Relaxed structures: CuGa2 with Co on 1 of 7 Cu sites

The cell and atoms relaxed within their starting symmetry. The learned potential PET-MAD chose the sites of any additives.

The crystal (CoCu6Ga14), relaxed in r2SCAN:
{"group": "P-1", "cell": {"a": 6.281, "b": 6.956, "c": 8.005, "alpha": 72.42, "beta": 71.81, "gamma": 79.55}, "sites": [["Co", "1a", 0, 0, 0], ["Cu", "2i", 0.147, 0.7103, 0.2885], ["Cu", "2i", 0.2873, 0.4319, 0.5689], ["Cu", "2i", 0.4299, 0.1455, 0.8548], ["Ga", "2i", 0.0561, 0.3698, 0.9105], ["Ga", "2i", 0.083, 0.3354, 0.3768], ["Ga", "2i", 0.201, 0.0886, 0.1874], ["Ga", "2i", 0.2148, 0.054, 0.6718], ["Ga", "2i", 0.3497, 0.8098, 0.4801], ["Ga", "2i", 0.3594, 0.7742, 0.9503], ["Ga", "2i", 0.4852, 0.5216, 0.768]]}
